Relaxed structures: Pnma PtSi(101) on Pnma PtGe(101)

1 cell of PtSi(101) on 1 of PtGe(101), with [010] along [010]; the film is strained by +3.0% and +2.6% in the plane and −2.3% along its normal. The learned potential PET-MAD placed the film on the substrate, for up to three pairs of terminations. DFT then relaxed up to 6 Å on each side of the interface, with the rest of the substrate held and the rest of the film rigid, and the same atoms of each slab alone.

The interface (12 Ge, 24 Pt and 12 Si atoms), relaxed in r2SCAN+rVV10:
48
Lattice="3.7128 0 0 0 8.3815 0 0 0 36" pbc="T T F"
Ge 0.927 6.091 6.563
Pt 0.926 0.187 6.821
Pt 2.779 4.451 6.826
Ge 0.926 2.659 7.274
Ge 2.785 0.407 8.327
Ge 2.79 5.336 9.068
Pt 2.777 2.807 9.216
Pt 0.933 6.993 9.257
Pt 2.787 0.38 10.839
Pt 0.923 4.567 10.837
Ge 0.928 2.086 10.927
Ge 0.928 7.055 11.696
Ge 2.785 4.807 12.516
Ge 2.781 1.401 13.213
Pt 0.921 3.09 13.403
Pt 2.787 7.296 13.398
Pt 0.931 0.607 15.009
Pt 2.776 4.781 15.011
Ge 0.923 6.504 15.124
Ge 0.954 3.08 15.882
Ge 2.784 0.831 16.672
Ge 2.773 5.811 17.398
Pt 2.843 3.317 17.626
Pt 0.891 7.519 17.633
Pt 2.69 0.896 19.163
Si 0.885 2.524 19.283
Pt 1.005 4.982 19.25
Si 1.004 7.428 19.997
Si 2.845 5.317 20.748
Si 2.76 1.829 21.437
Pt 0.858 3.454 21.646
Pt 2.898 7.741 21.572
Pt 2.725 5.288 23.12
Pt 1.004 1.011 23.169
Si 0.911 6.928 23.331
Si 0.972 3.467 24.015
Si 2.829 1.368 24.727
Si 2.824 6.256 25.465
Pt 2.828 3.791 25.559
Pt 0.96 7.917 25.608
Pt 2.82 1.378 27.064
Pt 0.973 5.484 27.109
Si 0.968 2.96 27.272
Si 0.969 7.81 28.029
Si 2.83 5.693 28.889
Pt 0.946 3.825 29.411
Pt 2.825 8.126 29.375
Si 2.807 2.257 29.501

The slab of Pnma PtGe(101) alone (12 Ge and 12 Pt atoms), relaxed in r2SCAN+rVV10:
24
Lattice="3.7128 0 0 0 8.3815 0 0 0 25.6" pbc="T T F"
Ge 0.927 6.091 7.255
Pt 0.926 0.187 7.513
Pt 2.779 4.451 7.518
Ge 0.926 2.659 7.966
Ge 2.785 0.407 9.019
Ge 2.79 5.336 9.76
Pt 2.777 2.807 9.908
Pt 0.933 6.993 9.949
Pt 2.787 0.38 11.531
Pt 0.923 4.567 11.529
Ge 0.928 2.086 11.619
Ge 0.928 7.055 12.388
Ge 2.785 4.807 13.208
Ge 2.785 1.423 13.978
Pt 2.784 7.321 14.043
Pt 0.929 3.151 14.057
Pt 2.786 4.913 15.634
Pt 0.928 0.636 15.67
Ge 0.929 6.542 15.842
Ge 0.928 3.075 16.541
Ge 2.784 0.867 17.535
Pt 2.784 3.342 18.047
Pt 0.926 7.399 18.116
Ge 2.783 5.795 18.373

The strained slab of Pnma PtSi(101) alone (12 Pt and 12 Si atoms), relaxed in r2SCAN+rVV10:
24
Lattice="3.7128 0 0 0 8.3815 0 0 0 24" pbc="T T F"
Si 0.581 2.453 6.836
Pt 2.37 0.936 6.933
Pt 0.839 4.904 7.06
Si 0.983 7.322 7.575
Si 2.704 5.276 8.365
Si 2.775 1.71 9.085
Pt 0.915 3.268 9.335
Pt 2.901 7.644 9.27
Pt 2.726 5.142 10.776
Pt 0.999 0.885 10.874
Si 0.909 6.801 10.925
Si 0.975 3.353 11.655
Si 2.832 1.254 12.367
Si 2.827 6.142 13.104
Pt 2.831 3.677 13.199
Pt 0.963 7.803 13.248
Pt 2.823 1.264 14.704
Pt 0.977 5.37 14.749
Si 0.971 2.846 14.912
Si 0.973 7.696 15.669
Si 2.833 5.579 16.529
Pt 2.828 8.012 17.015
Si 2.811 2.143 17.14
Pt 0.949 3.711 17.051

The interface (12 Ge, 24 Pt and 12 Si atoms), relaxed in r2SCAN+rVV10:
48
Lattice="3.7128 0 0 0 8.3815 0 0 0 38.4" pbc="T T F"
Ge 2.786 0.291 7.506
Ge 2.784 5.196 8.067
Pt 0.923 6.974 8.28
Pt 2.785 2.718 8.461
Pt 0.924 4.578 9.939
Pt 2.782 0.26 10.011
Ge 0.928 2.047 9.957
Ge 0.929 7.001 10.756
Ge 2.784 4.773 11.607
Ge 2.786 1.355 12.348
Pt 0.928 3.06 12.447
Pt 2.784 7.241 12.516
Pt 0.929 0.613 14.089
Pt 2.785 4.807 14.077
Ge 0.928 6.51 14.241
Ge 0.929 3.096 14.923
Ge 2.785 0.875 15.798
Pt 2.786 3.352 16.587
Ge 2.786 5.836 16.626
Pt 0.928 7.6 16.607
Pt 0.93 5.24 18.181
Pt 2.78 1.049 18.296
Ge 0.926 2.765 18.394
Ge 0.933 7.526 19.096
Si 2.78 2.163 20.631
Pt 0.921 3.818 20.659
Pt 2.792 8.009 20.733
Si 2.784 5.546 21.152
Si 0.934 7.663 22.205
Si 0.92 2.798 22.823
Pt 0.945 5.29 23.038
Pt 2.766 1.175 23.056
Pt 2.801 3.536 24.585
Pt 0.913 7.674 24.568
Si 2.783 5.995 24.677
Si 2.793 1.075 25.413
Si 0.938 3.174 26.125
Si 0.933 6.667 26.862
Pt 0.937 0.75 26.957
Pt 2.782 5.006 27.006
Pt 0.928 3.163 28.462
Pt 2.795 7.439 28.507
Si 2.79 1.581 28.67
Si 2.791 5.113 29.427
Si 0.939 7.23 30.286
Pt 2.768 0.717 30.809
Pt 0.934 4.797 30.773
Si 0.916 2.285 30.898

The slab of Pnma PtGe(101) alone (12 Ge and 12 Pt atoms), relaxed in r2SCAN+rVV10:
24
Lattice="3.7128 0 0 0 8.3815 0 0 0 25.6" pbc="T T F"
Ge 2.786 0.291 7.021
Ge 2.784 5.196 7.583
Pt 0.923 6.974 7.795
Pt 2.785 2.718 7.977
Pt 2.782 0.26 9.526
Ge 0.928 2.047 9.473
Pt 0.924 4.578 9.455
Ge 0.929 7.001 10.271
Ge 2.784 4.773 11.123
Ge 2.786 1.355 11.864
Pt 0.928 3.06 11.963
Pt 2.784 7.241 12.031
Pt 0.929 0.636 13.58
Pt 2.785 4.788 13.586
Ge 0.928 6.501 13.727
Ge 0.928 3.107 14.465
Ge 2.785 0.899 15.299
Pt 0.928 7.578 16.024
Pt 2.784 3.337 16.149
Ge 2.785 5.838 16.168
Pt 0.929 5.123 17.643
Pt 2.785 0.895 17.754
Ge 0.929 2.647 18.025
Ge 0.929 7.587 18.549
